Relaxed structures from a DFT study of the aqueous cleavage of the Zr-N bond of ZrF3-NHZr(OH)3 (a cluster model of the oxidised surface of a nitride of Zr) by acid hydrolysis with H3O⁺; 3 further explicit waters, hydrolysis

They can include metastable forms and fragments. Learned potentials proposed many of the starting structures.

The reactants' complex (3 F, 13 H, 1 N, 7 O and 2 Zr atoms, charge +1, singlet), relaxed in B3LYP-D4 in a continuum of water:
26
pbc="F F F"
O -1.039 -0.916 -2.431
Zr 0.761 -0.645 -1.505
O 0.527 -2.159 -0.21
O 2.478 -0.038 -0.169
N -0.164 1.189 -0.673
Zr -1.745 1.042 0.981
F -0.408 1.604 2.337
F -2.316 2.871 0.555
F -3.405 0.636 1.976
O 1.977 0.221 2.394
O 1.979 -0.45 -3.035
O -2.712 -0.018 -0.7
O -1.059 -1.035 1.562
H -1.231 -0.628 -3.336
H 1.226 -2.74 0.125
H 2.326 0.079 0.821
H 0.558 1.823 -0.312
H 1.166 0.765 2.472
H 3.067 0.678 -0.455
H -2.151 -0.422 -1.453
H 2.796 -0.913 -3.269
H -0.608 1.692 -1.45
H -3.479 -0.594 -0.548
H 2.658 0.7 2.892
H -0.757 -1.183 2.472
H -0.445 -1.559 0.96

The products' complex (3 F, 13 H, 1 N, 7 O and 2 Zr atoms, charge +1, singlet), relaxed in B3LYP-D4 in a continuum of water:
26
pbc="F F F"
O 1.97 0.392 -0.636
Zr 0.773 -1.45 -0.766
O -0.595 -0.389 -1.765
O 0.352 -1.504 1.183
N -0.583 -3.328 -1.1
Zr -0.884 2.681 1.223
F -2.629 2.427 2.179
F 0.021 3.641 2.695
F -1.539 4.302 0.303
O -0.058 0.865 2.265
O 2.303 -2.501 -1.397
O 0.685 2.499 -0.116
O -1.867 1.182 -0.108
H 1.476 1.277 -0.403
H -0.598 -0.163 -2.707
H 0.785 -2.098 1.815
H -1.548 -3.175 -0.791
H 0.583 0.957 2.988
H 2.838 0.398 -0.203
H 0.735 3.063 -0.902
H 2.659 -2.627 -2.289
H -0.633 -3.593 -2.089
H -0.241 -4.154 -0.597
H 0.081 -0.044 1.857
H -1.402 0.609 -0.793
H -2.685 0.732 0.155
